Relaxed structures: P42/mnm RuO2(110) on P63/mmc Ru(10-10)

3 cells of RuO2(110) on 5 of Ru(10-10), with [1-11] along [2-423]; the film is strained by +1.1% and −3.4% in the plane and +1.0% along its normal. The learned potential PET-MAD placed the film on the substrate, for up to three pairs of terminations. DFT then relaxed up to 6 Å on each side of the interface, with the rest of the substrate held and the rest of the film rigid, and the same atoms of each slab alone.

The interface (48 O and 74 Ru atoms), relaxed in r2SCAN+rVV10:
122
Lattice="-5.3983 4.2669 0 -2.6992 -8.5338 0 0 0 38.4" pbc="T T F"
Ru -5.397 -5.338 7.631
Ru -2.698 -5.338 7.631
Ru -5.397 -1.071 7.631
Ru -2.698 -1.071 7.631
Ru -5.397 3.196 7.631
Ru -6.746 -3.204 8.293
Ru -4.047 -3.204 8.293
Ru -1.348 -3.204 8.293
Ru -4.047 1.063 8.293
Ru -1.348 1.063 8.293
Ru -4.05 -5.335 9.816
Ru -6.749 -1.068 9.816
Ru -4.05 -1.068 9.816
Ru -1.35 -1.068 9.816
Ru -4.05 3.199 9.816
Ru -2.699 -7.469 10.586
Ru -5.399 -3.202 10.586
Ru -2.699 -3.202 10.586
Ru -5.399 1.065 10.586
Ru -2.699 1.065 10.586
Ru -5.399 -5.334 12.171
Ru -2.7 -5.334 12.171
Ru -5.399 -1.067 12.171
Ru -2.7 -1.067 12.171
Ru -5.399 3.2 12.171
Ru -4.044 -7.463 12.922
Ru -6.741 -3.197 12.932
Ru -4.058 -3.2 12.94
Ru -1.353 -3.2 12.923
Ru -4.053 1.068 12.926
Ru -6.73 -5.314 14.52
Ru -4.034 -5.293 14.542
Ru -6.753 -1.079 14.534
Ru -4.067 -1.08 14.527
Ru -1.359 -1.076 14.49
Ru -2.673 1.043 15.222
Ru -2.711 -7.492 15.262
Ru -5.404 -3.206 15.334
Ru -2.699 -3.168 15.257
Ru -5.424 1.076 15.252
Ru -5.327 -5.299 16.836
Ru -2.673 -5.283 16.761
Ru -5.457 -1.115 16.848
Ru -2.739 -1.091 16.786
Ru -5.39 3.231 16.79
Ru -4.044 1.179 17.322
Ru -1.351 0.98 17.461
Ru -1.355 -3.083 17.569
Ru -6.836 -3.262 17.691
Ru -3.997 -3.169 17.707
O -6.662 -0.561 18.629
O -4.236 -6.096 18.756
O -4.101 0.723 19.08
O -0.877 -2.375 19.595
Ru -5.457 3.762 19.595
O -3.557 -3.722 19.701
O -7.38 -2.932 19.734
Ru -2.788 -1.879 19.81
O -6.291 -5.172 19.932
Ru -5.473 -3.351 19.928
O -1.934 -0.093 19.92
Ru -2.782 -5.462 20.022
O -4.691 -1.557 20.121
Ru -5.488 0.132 20.201
Ru -2.779 1.649 20.154
O -4.1 -6.126 21.284
O -1.514 -4.778 21.316
O -4.149 0.93 21.366
O -5.469 3.727 21.846
O -5.471 -3.393 21.914
O -2.753 -1.96 21.852
Ru -6.836 -4.09 23.135
Ru -4.118 -2.655 23.148
Ru -1.414 -1.231 23.106
O -2.215 -6.607 23.192
Ru -4.118 -6.207 23.218
O -6.028 -5.823 23.208
O -3.337 -4.399 23.223
O -4.923 -0.913 23.193
Ru -6.835 -0.524 23.23
O -2.209 0.512 23.176
O -6.037 1.287 23.206
Ru -4.125 0.9 23.251
O -5.474 -3.367 24.438
O -2.775 -1.944 24.438
O -5.474 3.745 24.438
O -4.125 -6.21 25.121
O -6.824 -0.521 25.121
O -4.125 0.902 25.121
Ru -2.776 -5.498 26.359
O -6.27 -5.165 26.375
O -3.571 -3.743 26.375
Ru -5.477 -3.365 26.396
O -7.381 -2.986 26.378
O -0.872 -2.321 26.375
Ru -2.777 -1.943 26.396
O -4.682 -1.564 26.378
O -1.983 -0.142 26.378
Ru -5.476 0.191 26.359
Ru -2.776 1.613 26.359
Ru -5.477 3.747 26.396
O -4.125 -6.209 27.596
O -6.825 -0.52 27.596
O -4.125 0.903 27.596
O -5.474 -3.371 28.342
O -2.775 -1.948 28.342
O -5.474 3.741 28.342
Ru -4.128 -6.214 29.464
Ru -6.827 -0.525 29.464
Ru -4.128 0.898 29.464
O -2.232 -6.577 29.615
O -6.026 -5.85 29.625
O -3.326 -4.427 29.625
O -4.931 -0.888 29.615
O -2.232 0.534 29.615
O -6.026 1.262 29.625
Ru -6.827 -4.081 29.653
Ru -4.128 -2.659 29.653
Ru -1.429 -1.237 29.653
O -5.482 -3.363 30.769
O -2.783 -1.941 30.769
O -5.482 3.748 30.769

The strained slab of P42/mnm RuO2(110) alone (48 O and 24 Ru atoms), relaxed in r2SCAN+rVV10:
72
Lattice="-5.3983 4.2669 0 -2.6992 -8.5338 0 0 0 25.6" pbc="T T F"
O -4.136 -6.172 6.809
O -6.835 -0.482 6.809
O -4.136 0.94 6.809
Ru -2.783 -5.468 7.915
Ru -5.482 0.221 7.915
Ru -2.783 1.643 7.915
O -6.287 -5.123 7.99
O -3.588 -3.7 7.99
O -7.378 -2.968 7.984
O -0.888 -2.278 7.99
O -4.679 -1.546 7.984
O -1.979 -0.123 7.984
Ru -5.482 -3.335 8.144
Ru -2.783 -1.912 8.143
Ru -5.482 3.777 8.143
O -4.133 -6.178 9.248
O -6.832 -0.489 9.248
O -4.133 0.934 9.248
O -5.484 -3.33 9.996
O -2.785 -1.908 9.996
O -5.484 3.781 9.996
O -2.23 -6.557 11.198
Ru -4.134 -6.175 11.173
O -6.039 -5.793 11.197
O -3.34 -4.371 11.197
Ru -6.833 -4.042 11.234
Ru -4.134 -2.619 11.234
Ru -1.435 -1.197 11.234
O -4.929 -0.868 11.198
Ru -6.833 -0.486 11.173
O -2.23 0.554 11.198
Ru -4.134 0.936 11.173
O -6.039 1.318 11.197
O -5.484 -3.331 12.459
O -2.784 -1.908 12.459
O -5.484 3.781 12.459
O -4.135 -6.174 13.142
O -6.834 -0.485 13.142
O -4.135 0.937 13.142
Ru -2.786 -5.463 14.38
O -6.28 -5.129 14.395
O -3.58 -3.707 14.395
Ru -5.486 -3.329 14.417
O -7.39 -2.951 14.399
O -0.881 -2.285 14.395
Ru -2.787 -1.907 14.417
O -4.691 -1.528 14.399
O -1.992 -0.106 14.399
Ru -5.485 0.227 14.38
Ru -2.786 1.649 14.38
Ru -5.486 3.782 14.417
O -4.135 -6.173 15.616
O -6.834 -0.484 15.616
O -4.135 0.939 15.616
O -5.484 -3.335 16.363
O -2.785 -1.913 16.363
O -5.484 3.776 16.363
Ru -4.137 -6.178 17.485
Ru -6.836 -0.489 17.485
Ru -4.137 0.934 17.485
O -2.241 -6.542 17.636
O -6.035 -5.814 17.646
O -3.336 -4.391 17.646
O -4.94 -0.852 17.636
O -2.241 0.57 17.636
O -6.035 1.298 17.646
Ru -6.837 -4.045 17.674
Ru -4.138 -2.623 17.674
Ru -1.438 -1.201 17.674
O -5.492 -3.328 18.79
O -2.793 -1.905 18.79
O -5.492 3.784 18.79
